Relaxed structures: Ge/Si0.46875Ge0.53125 on Si0.5Ge0.5(001)

Each layer is strained to the substrate's lattice, and an alloy is one quasirandom cell.

A superlattice of the two layers (Ge76Si20), relaxed in r2SCAN:
96
Lattice="7.8362 0 0 0 7.8362 0 0 0 33.8109" pbc="T T T"
Ge 0.002 0.004 0.744
Ge 3.917 0.002 0.705
Ge 3.929 3.915 0.705
Ge 7.826 3.912 0.744
Ge 1.969 0.005 2.161
Ge 5.868 -0.001 2.161
Ge 1.969 3.912 2.152
Ge 5.868 3.918 2.169
Ge 1.964 1.96 3.592
Ge 5.873 1.957 3.593
Ge 1.963 5.875 3.583
Ge 5.873 5.878 3.592
Ge 0 1.959 5.018
Ge 3.918 1.959 5.025
Ge 0.002 5.877 5.016
Ge 3.917 5.877 5.023
Ge 0.001 -0.001 6.45
Ge 0 3.918 6.45
Ge 3.917 -0.001 6.454
Ge 3.918 3.918 6.454
Ge 1.958 0 7.883
Ge 5.878 0 7.882
Ge 1.958 3.918 7.883
Ge 5.878 3.919 7.882
Ge 1.959 1.959 9.314
Ge 5.877 1.959 9.314
Ge 1.959 5.878 9.314
Ge 5.877 5.877 9.314
Ge 0.001 1.959 10.744
Ge 3.917 1.959 10.745
Ge 0 5.877 10.744
Ge 3.918 5.877 10.745
Ge 3.919 0 12.177
Ge 7.835 0 12.174
Ge 0.002 3.919 12.174
Ge 3.916 3.919 12.177
Ge 5.879 0 13.609
Ge 1.957 3.921 13.612
Ge 5.879 3.919 13.6
Ge 1.957 7.835 13.603
Ge 1.954 1.954 15.034
Ge 5.882 1.965 15.033
Ge 1.954 5.884 15.044
Ge 5.882 5.872 15.034
Ge -0.001 1.96 16.473
Ge 3.918 1.96 16.457
Ge 3.924 5.878 16.464
Ge 7.83 5.878 16.48
Ge 3.948 0.004 17.894
Ge 7.805 0.004 17.915
Ge 0.02 3.916 17.915
Ge 3.897 3.916 17.894
Si 5.868 0.024 19.315
Si 1.966 3.92 19.292
Ge 5.868 3.895 19.324
Ge 1.966 7.834 19.3
Si 5.851 1.929 20.69
Ge 1.986 1.99 20.689
Ge 1.986 5.845 20.701
Ge 5.85 5.909 20.701
Si 3.943 1.958 22.066
Ge 7.81 1.958 22.074
Ge 0 5.877 22.115
Si 3.919 5.877 22.104
Si 3.894 0.012 23.41
Si 3.951 3.906 23.409
Si 0.025 0.013 23.467
Si 7.805 3.904 23.466
Si 1.975 0.031 24.786
Ge 5.862 0.026 24.792
Ge 1.975 3.887 24.785
Si 5.862 3.89 24.791
Si 1.989 1.931 26.169
Si 5.848 1.987 26.169
Ge 5.846 5.845 26.171
Ge 1.989 5.909 26.171
Ge 0 1.96 27.519
Si 3.918 1.96 27.517
Si 3.922 5.878 27.567
Ge 7.832 5.878 27.574
Ge 3.955 0.013 28.917
Ge 3.89 3.906 28.917
Ge 7.799 0.016 28.981
Ge 0.028 3.904 28.981
Ge 1.978 0.006 30.337
Si 1.979 3.91 30.346
Si 5.856 0.032 30.368
Ge 5.857 3.886 30.36
Si 5.84 1.936 31.746
Ge 1.997 1.983 31.746
Ge 1.997 5.851 31.735
Ge 5.84 5.903 31.735
Si 3.943 1.958 33.132
Ge 7.809 1.958 33.114
Ge 0 5.876 33.131
Si 3.919 5.876 33.147
